Relaxed crystal structures

PbCuIO6 (P312), relaxed in r2SCAN:
{"group": "P312", "cell": {"a": 5.143, "c": 5.401}, "sites": [["Pb", "1a", 0, 0, 0], ["Cu", "1d", "1/3", "2/3", 0.5], ["I", "1f", "2/3", "1/3", 0.5], ["O", "6l", 0.3846, 0.0143, 0.6989]]}

PbMnTeO6 (P312), relaxed in r2SCAN:
{"group": "P312", "cell": {"a": 5.097, "c": 5.441}, "sites": [["Pb", "1a", 0, 0, 0], ["Mn", "1d", "1/3", "2/3", 0.5], ["Te", "1f", "2/3", "1/3", 0.5], ["O", "6l", 0.3784, -0.0043, 0.6966]]}

Pb2ScOsO6 (C2/m), relaxed in r2SCAN:
{"group": "C2/m", "cell": {"a": 9.808, "b": 5.684, "c": 5.724, "beta": 125.41}, "sites": [["Pb", "4i", 0.2488, 0, 0.7393], ["Sc", "2a", 0, 0, 0], ["Os", "2d", 0, 0.5, 0.5], ["O", "4i", 0.2586, 0, 0.2041], ["O", "8j", 0.0316, 0.2576, 0.2914]]}

Pb2AlOsO6 (R-3), relaxed in r2SCAN:
{"group": "R-3", "cell": {"a": 5.505, "c": 13.478}, "sites": [["Pb", "6c", 0, 0, 0.25], ["Al", "3a", 0, 0, 0], ["Os", "3b", 0, 0, 0.5], ["O", "18f", 0.1749, 0.3297, 0.0824]]}

Pb2TiTcO6 (R-3), relaxed in r2SCAN:
{"group": "R-3", "cell": {"a": 5.607, "c": 13.682}, "sites": [["Pb", "6c", 0, 0, 0.2497], ["Ti", "3a", 0, 0, 0], ["Tc", "3b", 0, 0, 0.5], ["O", "18f", 0.1941, 0.3299, 0.0827]]}

Pb2FeSbO6 (C2/m), relaxed in r2SCAN:
{"group": "C2/m", "cell": {"a": 9.748, "b": 5.652, "c": 5.682, "beta": 125.65}, "sites": [["Pb", "4i", 0.2497, 0, 0.7417], ["Fe", "2a", 0, 0, 0], ["Sb", "2d", 0, 0.5, 0.5], ["O", "4i", 0.2513, 0, 0.204], ["O", "8j", 0.0278, 0.2518, 0.2809]]}

Pb2TiReO6 (P-1), relaxed in r2SCAN:
{"group": "P-1", "cell": {"a": 5.602, "b": 5.604, "c": 5.609, "alpha": 89.91, "beta": 60.04, "gamma": 60.04}, "sites": [["Pb", "2i", 0.4983, 0.2515, 0.7525], ["Ti", "1a", 0, 0, 0], ["Re", "1g", 0, 0.5, 0.5], ["O", "2i", 0.0012, 0.7287, 0.7736], ["O", "2i", 0.023, 0.215, 0.7189], ["O", "2i", 0.4973, 0.7405, 0.7649]]}

Pb2TiReO6 (P-1), relaxed in HSE06:
{"group": "P-1", "cell": {"a": 5.59, "b": 5.589, "c": 5.594, "alpha": 89.91, "beta": 60.06, "gamma": 60.06}, "sites": [["Pb", "2i", 0.498, 0.2516, 0.7527], ["Ti", "1a", 0, 0, 0], ["Re", "1g", 0, 0.5, 0.5], ["O", "2i", 0.0008, 0.7303, 0.7747], ["O", "2i", 0.0234, 0.214, 0.7201], ["O", "2i", 0.4948, 0.7414, 0.7665]]}

Pb2LuOsO6 (P21/c), relaxed in r2SCAN:
{"group": "P2_1/n", "cell": {"a": 5.838, "b": 5.769, "c": 8.127, "beta": 90.94}, "sites": [["Pb", "4e", 0.9841, 0.0039, 0.2532], ["Lu", "2c", 0, 0.5, 0], ["Os", "2b", 0.5, 0, 0], ["O", "4e", 0.0683, 0.4989, 0.2652], ["O", "4e", 0.7246, 0.2479, 0.041], ["O", "4e", 0.2574, 0.2297, 0.9575]]}

Pb2TiTcO6 (Pnc2), relaxed in r2SCAN:
{"group": "Pnc2", "cell": {"a": 7.93, "b": 5.605, "c": 5.652}, "sites": [["Pb", "4c", 0.2541, 0.4991, 0.04], ["Tc", "2a", 0, 0, 0.0006], ["Ti", "2b", 0.5, 0, 0.0218], ["O", "4c", 0.2548, 0.0183, 0.9853], ["O", "4c", 0.9905, 0.2544, 0.2434], ["O", "4c", 0.5084, 0.2542, 0.2335]]}

Pb2TiTcO6 (Imma), relaxed in r2SCAN:
{"group": "Imma", "cell": {"a": 7.287, "b": 7.263, "c": 10.343}, "sites": [["Tc", "4a", 0, 0, 0], ["Ti", "4c", 0.25, 0.25, 0.25], ["Pb", "4b", 0, 0, 0.5], ["Pb", "4d", 0.25, 0.25, 0.75], ["O", "4e", 0, 0.25, 0.9312], ["O", "4e", 0, 0.25, 0.3151], ["O", "16j", 0.193, 0.0541, 0.1243]]}
